Relaxed surfaces of Ir5Pt6Cu4 (P3m1)

Miller indices refer to the conventional cell with roughly a = 2.7 Å, c = 32.8 Å. A slab's termination, or an adsorbate's site, needn't be the most stable one. Unless it was free, the lattice is the bulk crystal's, which may come from another functional.

A (0001) slab (4 Cu, 5 Ir and 6 Pt atoms), relaxed in RPBE with the first 8 atoms held:
15
Lattice="2.7604 0 0 -1.3802 2.3905 0 0 0 45.2275" pbc="T T F"
Pt 0 0 5.918
Cu 0 1.594 8.067
Pt 1.38 0.797 10.245
Cu 0 0 12.419
Pt 0 1.594 14.595
Cu 1.38 0.797 16.769
Pt 0 0 18.944
Cu 0 1.594 21.124
Pt 1.38 0.797 23.298
Ir 0 0 25.639
Ir 0 1.594 27.843
Ir 1.38 0.797 30.084
Ir 0 0 32.329
Ir 0 1.594 34.51
Pt 1.38 0.797 36.835

A (0001) slab with H added as an adsorbate (28 Cu, 1 H, 35 Ir and 42 Pt atoms), relaxed in RPBE with the first 56 atoms held:
106
Lattice="-1.3802 7.1716 0 -6.9009 2.3905 0 0 0 45.2275" pbc="T T F"
Pt 0 0 5.918
Pt -4.141 2.391 5.918
Pt -1.38 2.391 5.918
Pt -5.521 4.781 5.918
Pt -2.76 4.781 5.918
Pt -6.901 7.172 5.918
Pt -4.141 7.172 5.918
Cu -2.76 1.594 8.067
Cu -6.901 3.984 8.067
Cu -4.141 3.984 8.067
Cu -1.38 3.984 8.067
Cu -5.521 6.375 8.067
Cu -2.76 6.375 8.067
Cu -6.901 8.765 8.067
Pt -1.38 0.797 10.245
Pt -5.521 3.187 10.245
Pt -2.76 3.187 10.245
Pt -6.901 5.578 10.245
Pt -4.141 5.578 10.245
Pt -1.38 5.578 10.245
Pt -5.521 7.968 10.245
Cu 0 0 12.419
Cu -4.141 2.391 12.419
Cu -1.38 2.391 12.419
Cu -5.521 4.781 12.419
Cu -2.76 4.781 12.419
Cu -6.901 7.172 12.419
Cu -4.141 7.172 12.419
Pt -2.76 1.594 14.595
Pt -6.901 3.984 14.595
Pt -4.141 3.984 14.595
Pt -1.38 3.984 14.595
Pt -5.521 6.375 14.595
Pt -2.76 6.375 14.595
Pt -6.901 8.765 14.595
Cu -1.38 0.797 16.769
Cu -5.521 3.187 16.769
Cu -2.76 3.187 16.769
Cu -6.901 5.578 16.769
Cu -4.141 5.578 16.769
Cu -1.38 5.578 16.769
Cu -5.521 7.968 16.769
Pt 0 0 18.944
Pt -4.141 2.391 18.944
Pt -1.38 2.391 18.944
Pt -5.521 4.781 18.944
Pt -2.76 4.781 18.944
Pt -6.901 7.172 18.944
Pt -4.141 7.172 18.944
Cu -2.76 1.594 21.124
Cu -6.901 3.984 21.124
Cu -4.141 3.984 21.124
Cu -1.38 3.984 21.124
Cu -5.521 6.375 21.124
Cu -2.76 6.375 21.124
Cu -6.901 8.765 21.124
Pt -1.38 0.797 23.292
Pt -5.521 3.187 23.294
Pt -2.761 3.188 23.291
Pt -6.901 5.577 23.291
Pt -4.14 5.578 23.292
Pt -1.38 5.579 23.291
Pt -5.521 7.969 23.292
Ir 0 -0.001 25.632
Ir -4.14 2.391 25.632
Ir -1.38 2.391 25.631
Ir -5.521 4.782 25.632
Ir -2.76 4.781 25.631
Ir -6.901 7.172 25.631
Ir -4.141 7.172 25.629
Ir -2.762 1.593 27.826
Ir -6.9 3.987 27.832
Ir -4.139 3.983 27.832
Ir -1.38 3.984 27.826
Ir -5.52 6.374 27.826
Ir -2.76 6.376 27.826
Ir -6.903 8.765 27.832
Ir -1.38 0.796 30.068
Ir -5.521 3.187 30.072
Ir -2.761 3.187 30.066
Ir -6.9 5.577 30.066
Ir -4.142 5.579 30.068
Ir -1.38 5.579 30.066
Ir -5.519 7.969 30.068
Ir -6.9 2.392 32.32
Ir -4.142 2.39 32.32
Ir -1.388 2.396 32.303
Ir -5.52 4.78 32.32
Ir -2.751 4.785 32.303
Ir -6.902 7.162 32.303
Ir -4.141 7.172 32.313
Ir -2.757 1.593 34.491
Ir -6.893 3.981 34.502
Ir -4.147 3.98 34.502
Ir -1.38 3.984 34.491
Ir -5.522 6.377 34.491
Ir -2.762 6.373 34.491
Ir -6.902 8.774 34.502
Pt -1.386 0.8 36.815
Pt -2.758 3.189 36.813
Pt -6.904 5.58 36.813
Pt -4.135 5.581 36.815
Pt -1.38 5.575 36.813
Pt -5.521 7.962 36.815
Pt -5.521 3.187 36.929
H -5.521 3.187 38.497

A (0001) slab with H added as an adsorbate (28 Cu, 1 H, 35 Ir and 42 Pt atoms), relaxed in RPBE with the first 49 atoms held:
106
Lattice="-1.3802 7.1716 0 -6.9009 2.3905 0 0 0 45.2275" pbc="T T F"
Pt -1.38 0.797 5.906
Pt -5.521 3.187 5.906
Pt -2.76 3.187 5.906
Pt -6.901 5.578 5.906
Pt -4.141 5.578 5.906
Pt -1.38 5.578 5.906
Pt -5.521 7.968 5.906
Ir -2.76 1.594 8.23
Ir -6.901 3.984 8.23
Ir -4.141 3.984 8.23
Ir -1.38 3.984 8.23
Ir -5.521 6.375 8.23
Ir -2.76 6.375 8.23
Ir -6.901 8.765 8.23
Ir 0 0 10.411
Ir -4.141 2.391 10.411
Ir -1.38 2.391 10.411
Ir -5.521 4.781 10.411
Ir -2.76 4.781 10.411
Ir -6.901 7.172 10.411
Ir -4.141 7.172 10.411
Ir -1.38 0.797 12.656
Ir -5.521 3.187 12.656
Ir -2.76 3.187 12.656
Ir -6.901 5.578 12.656
Ir -4.141 5.578 12.656
Ir -1.38 5.578 12.656
Ir -5.521 7.968 12.656
Ir -2.76 1.594 14.896
Ir -6.901 3.984 14.896
Ir -4.141 3.984 14.896
Ir -1.38 3.984 14.896
Ir -5.521 6.375 14.896
Ir -2.76 6.375 14.896
Ir -6.901 8.765 14.896
Ir 0 0 17.093
Ir -4.141 2.391 17.093
Ir -1.38 2.391 17.093
Ir -5.521 4.781 17.093
Ir -2.76 4.781 17.093
Ir -6.901 7.172 17.093
Ir -4.141 7.172 17.093
Pt -1.38 0.797 19.432
Pt -5.521 3.187 19.432
Pt -2.76 3.187 19.432
Pt -6.901 5.578 19.432
Pt -4.141 5.578 19.432
Pt -1.38 5.578 19.432
Pt -5.521 7.968 19.432
Cu -2.76 1.594 21.602
Cu -6.901 3.984 21.602
Cu -4.141 3.984 21.602
Cu -1.38 3.984 21.602
Cu -5.521 6.375 21.602
Cu -2.761 6.375 21.602
Cu -6.901 8.765 21.602
Pt 0 0 23.787
Pt -4.141 2.39 23.787
Pt -1.38 2.39 23.787
Pt -5.521 4.781 23.787
Pt -2.76 4.781 23.787
Pt -6.901 7.172 23.787
Pt -4.141 7.172 23.787
Cu -1.38 0.797 25.966
Cu -5.521 3.187 25.965
Cu -2.76 3.187 25.965
Cu -6.901 5.578 25.966
Cu -4.141 5.579 25.965
Cu -1.38 5.578 25.966
Cu -5.521 7.969 25.966
Pt -2.76 1.594 28.142
Pt -6.901 3.984 28.142
Pt -4.141 3.984 28.141
Pt -1.38 3.984 28.143
Pt -5.521 6.375 28.143
Pt -2.76 6.375 28.142
Pt -6.901 8.765 28.143
Cu -0.004 0.003 30.325
Cu -4.143 2.391 30.323
Cu -1.381 2.386 30.325
Cu -5.519 4.783 30.323
Cu -2.76 4.779 30.323
Cu -6.901 7.172 30.325
Cu -4.136 7.174 30.325
Pt -1.38 0.797 32.512
Pt -5.523 3.188 32.494
Pt -2.76 3.185 32.494
Pt -6.901 5.576 32.495
Pt -4.139 5.579 32.494
Pt -1.381 5.579 32.495
Pt -5.519 7.969 32.495
Cu -2.754 1.591 34.698
Cu -6.906 3.98 34.698
Cu -4.141 3.984 34.664
Cu -1.383 3.986 34.669
Cu -5.521 6.372 34.669
Cu -2.761 6.381 34.698
Cu -6.898 8.767 34.669
Pt -4.16 2.402 36.812
Pt -5.501 4.793 36.812
Pt -2.76 4.758 36.812
Pt -6.901 7.172 36.803
Pt -1.381 2.432 36.863
Pt -4.176 7.15 36.863
Pt -8.244 9.542 36.863
H -1.38 0.797 37.715

A (0001) slab with H added as an adsorbate (28 Cu, 1 H, 35 Ir and 42 Pt atoms), relaxed in RPBE with the first 49 atoms held:
106
Lattice="-1.3802 7.1716 0 -6.9009 2.3905 0 0 0 45.2275" pbc="T T F"
Pt -1.38 0.797 5.906
Pt -5.521 3.187 5.906
Pt -2.76 3.187 5.906
Pt -6.901 5.578 5.906
Pt -4.141 5.578 5.906
Pt -1.38 5.578 5.906
Pt -5.521 7.968 5.906
Ir -2.76 1.594 8.23
Ir -6.901 3.984 8.23
Ir -4.141 3.984 8.23
Ir -1.38 3.984 8.23
Ir -5.521 6.375 8.23
Ir -2.76 6.375 8.23
Ir -6.901 8.765 8.23
Ir 0 0 10.411
Ir -4.141 2.391 10.411
Ir -1.38 2.391 10.411
Ir -5.521 4.781 10.411
Ir -2.76 4.781 10.411
Ir -6.901 7.172 10.411
Ir -4.141 7.172 10.411
Ir -1.38 0.797 12.656
Ir -5.521 3.187 12.656
Ir -2.76 3.187 12.656
Ir -6.901 5.578 12.656
Ir -4.141 5.578 12.656
Ir -1.38 5.578 12.656
Ir -5.521 7.968 12.656
Ir -2.76 1.594 14.896
Ir -6.901 3.984 14.896
Ir -4.141 3.984 14.896
Ir -1.38 3.984 14.896
Ir -5.521 6.375 14.896
Ir -2.76 6.375 14.896
Ir -6.901 8.765 14.896
Ir 0 0 17.093
Ir -4.141 2.391 17.093
Ir -1.38 2.391 17.093
Ir -5.521 4.781 17.093
Ir -2.76 4.781 17.093
Ir -6.901 7.172 17.093
Ir -4.141 7.172 17.093
Pt -1.38 0.797 19.432
Pt -5.521 3.187 19.432
Pt -2.76 3.187 19.432
Pt -6.901 5.578 19.432
Pt -4.141 5.578 19.432
Pt -1.38 5.578 19.432
Pt -5.521 7.968 19.432
Cu -2.76 1.594 21.607
Cu -6.901 3.984 21.607
Cu -4.14 3.984 21.607
Cu -1.38 3.984 21.607
Cu -5.521 6.375 21.607
Cu -2.76 6.375 21.607
Cu -6.901 8.765 21.607
Pt 0 0 23.795
Pt -4.141 2.39 23.795
Pt -1.38 2.391 23.795
Pt -5.521 4.781 23.795
Pt -2.76 4.781 23.795
Pt -6.901 7.172 23.795
Pt -4.141 7.172 23.795
Cu -1.38 0.797 25.978
Cu -5.521 3.187 25.977
Cu -2.76 3.187 25.978
Cu -6.901 5.578 25.977
Cu -4.141 5.578 25.977
Cu -1.38 5.578 25.978
Cu -5.521 7.969 25.978
Pt -2.76 1.594 28.158
Pt -6.901 3.984 28.158
Pt -4.141 3.984 28.158
Pt -1.38 3.984 28.159
Pt -5.521 6.375 28.158
Pt -2.76 6.375 28.159
Pt -6.901 8.766 28.159
Cu -0.003 0.004 30.344
Cu -4.139 2.389 30.345
Cu -1.382 2.39 30.345
Cu -5.521 4.781 30.342
Cu -2.762 4.776 30.344
Cu -6.895 7.172 30.344
Cu -4.14 7.173 30.345
Pt -1.382 0.798 32.527
Pt -5.52 3.187 32.518
Pt -2.761 3.185 32.527
Pt -6.901 5.578 32.518
Pt -4.141 5.578 32.518
Pt -1.38 5.578 32.511
Pt -5.519 7.969 32.527
Cu -2.76 1.594 34.739
Cu -6.902 3.982 34.704
Cu -4.138 3.984 34.704
Cu -1.384 3.982 34.698
Cu -5.522 6.377 34.704
Cu -2.761 6.379 34.698
Cu -6.897 8.764 34.698
Pt -5.521 4.781 36.839
Pt -2.761 4.803 36.837
Pt -6.919 7.161 36.837
Pt -8.262 9.552 36.837
Pt -4.175 2.408 36.894
Pt -1.348 2.412 36.894
Pt -4.138 7.133 36.894
H -2.76 1.594 37.756

A (0001) slab with O2H added as an adsorbate (28 Cu, 1 H, 35 Ir, 2 O and 42 Pt atoms), relaxed in RPBE with the first 56 atoms held:
108
Lattice="-1.3802 7.1716 0 -6.9009 2.3905 0 0 0 45.2275" pbc="T T F"
Pt 0 0 5.918
Pt -4.141 2.391 5.918
Pt -1.38 2.391 5.918
Pt -5.521 4.781 5.918
Pt -2.76 4.781 5.918
Pt -6.901 7.172 5.918
Pt -4.141 7.172 5.918
Cu -2.76 1.594 8.067
Cu -6.901 3.984 8.067
Cu -4.141 3.984 8.067
Cu -1.38 3.984 8.067
Cu -5.521 6.375 8.067
Cu -2.76 6.375 8.067
Cu -6.901 8.765 8.067
Pt -1.38 0.797 10.245
Pt -5.521 3.187 10.245
Pt -2.76 3.187 10.245
Pt -6.901 5.578 10.245
Pt -4.141 5.578 10.245
Pt -1.38 5.578 10.245
Pt -5.521 7.968 10.245
Cu 0 0 12.419
Cu -4.141 2.391 12.419
Cu -1.38 2.391 12.419
Cu -5.521 4.781 12.419
Cu -2.76 4.781 12.419
Cu -6.901 7.172 12.419
Cu -4.141 7.172 12.419
Pt -2.76 1.594 14.595
Pt -6.901 3.984 14.595
Pt -4.141 3.984 14.595
Pt -1.38 3.984 14.595
Pt -5.521 6.375 14.595
Pt -2.76 6.375 14.595
Pt -6.901 8.765 14.595
Cu -1.38 0.797 16.769
Cu -5.521 3.187 16.769
Cu -2.76 3.187 16.769
Cu -6.901 5.578 16.769
Cu -4.141 5.578 16.769
Cu -1.38 5.578 16.769
Cu -5.521 7.968 16.769
Pt 0 0 18.944
Pt -4.141 2.391 18.944
Pt -1.38 2.391 18.944
Pt -5.521 4.781 18.944
Pt -2.76 4.781 18.944
Pt -6.901 7.172 18.944
Pt -4.141 7.172 18.944
Cu -2.76 1.594 21.124
Cu -6.901 3.984 21.124
Cu -4.141 3.984 21.124
Cu -1.38 3.984 21.124
Cu -5.521 6.375 21.124
Cu -2.76 6.375 21.124
Cu -6.901 8.765 21.124
Pt -1.38 0.799 23.295
Pt -5.521 3.19 23.297
Pt -2.761 3.189 23.295
Pt -6.901 5.579 23.295
Pt -4.141 5.579 23.295
Pt -1.38 5.58 23.295
Pt -5.521 7.971 23.295
Ir -0.001 0.003 25.636
Ir -4.141 2.393 25.636
Ir -1.38 2.394 25.635
Ir -5.52 4.785 25.636
Ir -2.76 4.784 25.635
Ir -6.901 7.175 25.634
Ir -4.14 7.175 25.633
Ir -2.76 1.597 27.831
Ir -6.901 3.99 27.836
Ir -4.139 3.987 27.835
Ir -1.38 3.988 27.832
Ir -5.52 6.379 27.831
Ir -2.761 6.379 27.831
Ir -6.903 8.769 27.835
Ir -1.38 0.8 30.073
Ir -5.521 3.192 30.077
Ir -2.763 3.192 30.07
Ir -6.9 5.581 30.072
Ir -4.141 5.583 30.074
Ir -1.38 5.584 30.07
Ir -5.52 7.973 30.072
Ir -0.001 0.005 32.326
Ir -4.142 2.395 32.325
Ir -1.381 2.396 32.313
Ir -5.521 4.783 32.326
Ir -2.759 4.785 32.311
Ir -6.902 7.171 32.311
Ir -4.14 7.176 32.313
Ir -2.757 1.597 34.489
Ir -6.888 3.98 34.524
Ir -4.151 3.983 34.519
Ir -1.383 3.99 34.479
Ir -5.522 6.383 34.49
Ir -2.763 6.378 34.492
Ir -6.9 8.775 34.509
Pt -1.395 0.81 36.816
Pt -2.749 3.199 36.807
Pt -6.912 5.601 36.808
Pt -4.135 5.596 36.817
Pt -1.383 5.583 36.809
Pt -5.518 7.971 36.811
Pt -5.525 3.21 36.924
O -5.519 3.059 38.969
O -5.042 4.243 39.632
H -5.88 4.716 39.822
